Relaxed structures: LaGa0.75Sc0.25O3/AgNbO3 on K0.5Ag0.5TaO3(001)

Each layer is strained to the substrate's lattice, and an alloy is one ordered cell. In a superlattice, the layers' middles were held while the interfaces relaxed.

Bulk AgNbO3, strained in its (001) plane, started from a⁻a⁻c⁺ tilts (AgNbO3), relaxed in r2SCAN:
{"group": "Pnma", "cell": {"a": 5.598, "b": 7.819, "c": 5.598}, "sites": [["Ag", "4c", 0.0064, 0.75, 0.498], ["Nb", "4a", 0, 0, 0], ["O", "4c", 0.0072, 0.25, 0.0635], ["O", "8d", 0.2274, 0.0318, 0.7268]]}

A superlattice of the two layers (11 Ag, 10 Ga, 13 La, 11 Nb, 72 O and 3 Sc atoms), relaxed in r2SCAN:
120
Lattice="5.598 0 0 0 5.598 0 -0.0357 0.3492 46.9644" pbc="T T T"
Nb 5.566 0.015 0.142
Ga 2.793 2.834 0.066
O 4.08 1.246 0.177
O 4.357 4.06 0.19
Ag 2.855 0.094 1.949
Ag 0.054 2.826 1.902
O 0.412 0.051 1.989
O 2.432 2.805 1.956
O 4.045 4.457 3.646
O 4.4 1.644 3.653
Nb 2.988 2.894 3.81
Nb 0.191 0.048 4.012
O 1.584 1.294 4.188
O 1.231 4.09 4.167
Ag 2.826 0.117 5.902
O 5.216 0.113 5.876
Ag 0.002 2.876 5.872
O 3.14 2.908 5.866
O 1.266 1.665 7.571
O 1.533 4.464 7.571
Nb 0 0.135 7.819
Nb 2.799 2.934 7.819
O 4.065 1.404 8.067
O 4.332 4.203 8.067
O 0.357 0.169 9.774
Ag 2.802 0.169 9.774
Ag -0.003 2.968 9.774
O 2.442 2.968 9.774
O 4.332 1.732 11.481
O 4.065 4.531 11.481
Nb 0 0.202 11.729
Nb 2.799 3.001 11.729
O 1.533 1.471 11.977
O 1.266 4.27 11.977
Ag 2.796 0.236 13.684
O 5.241 0.236 13.684
Ag 0.003 3.035 13.684
O 3.156 3.035 13.684
O 1.218 1.859 15.435
O 1.57 4.633 15.367
Nb 0.181 0.287 15.603
Nb 2.987 3.042 15.669
O 4.018 1.48 15.896
O 4.377 4.294 15.87
O 0.337 0.229 17.594
Ag 2.784 0.274 17.552
Ag 0.056 3.178 17.618
O 2.467 3.172 17.599
O 4.432 1.992 19.278
O 3.966 4.831 19.407
Nb 5.468 0.427 19.536
Nb 2.672 3.175 19.588
O 1.66 1.538 19.779
O 1.29 4.437 19.896
O 5.272 0.425 21.462
O 3.173 3.131 21.463
La 2.762 0.35 21.729
Ag 5.577 3.173 21.765
O 1.387 1.762 23.196
O 1.481 4.645 23.225
Ga -0.002 0.341 23.469
Ga 2.775 3.134 23.451
O 4.088 1.65 23.738
O 4.202 4.54 23.736
La 5.563 3.033 25.309
La 2.797 0.253 25.404
O 0.386 0.45 25.399
O 2.389 3.208 25.355
O 4 1.503 27.082
O 4.463 4.359 27.052
Ga -0.021 0.372 27.372
Sc 2.792 3.168 27.37
O 1.127 1.955 27.673
O 1.573 4.83 27.675
La 0.017 3.339 29.349
O 5.146 0.269 29.359
La 2.743 0.521 29.37
O 3.199 3.091 29.403
O 1.239 1.905 30.973
O 1.523 4.711 30.972
Ga -0.014 0.362 31.296
Ga 2.785 3.161 31.296
O 4.047 1.612 31.62
O 4.331 4.418 31.619
O 0.427 0.45 33.23
La 5.552 2.987 33.224
O 2.367 3.235 33.187
La 2.825 5.809 33.218
O 4.015 1.515 34.896
O 4.428 4.379 34.9
Ga -0.019 0.359 35.213
Sc 2.78 3.158 35.213
O 1.131 1.937 35.526
O 1.545 4.801 35.531
La 2.735 0.508 37.208
O 3.193 3.081 37.239
La 0.008 3.33 37.202
O 5.133 5.866 37.196
O 1.224 1.899 38.814
O 1.514 4.705 38.813
Ga -0.028 0.353 39.126
Ga 2.774 3.151 39.13
O 4.032 1.599 39.458
O 4.321 4.405 39.457
O 2.359 3.223 41.025
O 0.407 0.436 41.062
La 5.542 2.974 41.056
La 2.81 5.793 41.051
O 3.995 1.49 42.75
O 4.423 4.354 42.752
Ga -0.027 0.338 43.03
Sc 2.761 3.14 43.057
O 1.115 1.918 43.349
O 1.535 4.788 43.352
La 2.731 0.476 45.036
La -0.029 3.285 45.028
O 5.159 5.867 45.022
O 3.151 3.083 45.087
O 1.253 1.804 46.587
O 1.44 4.636 46.591
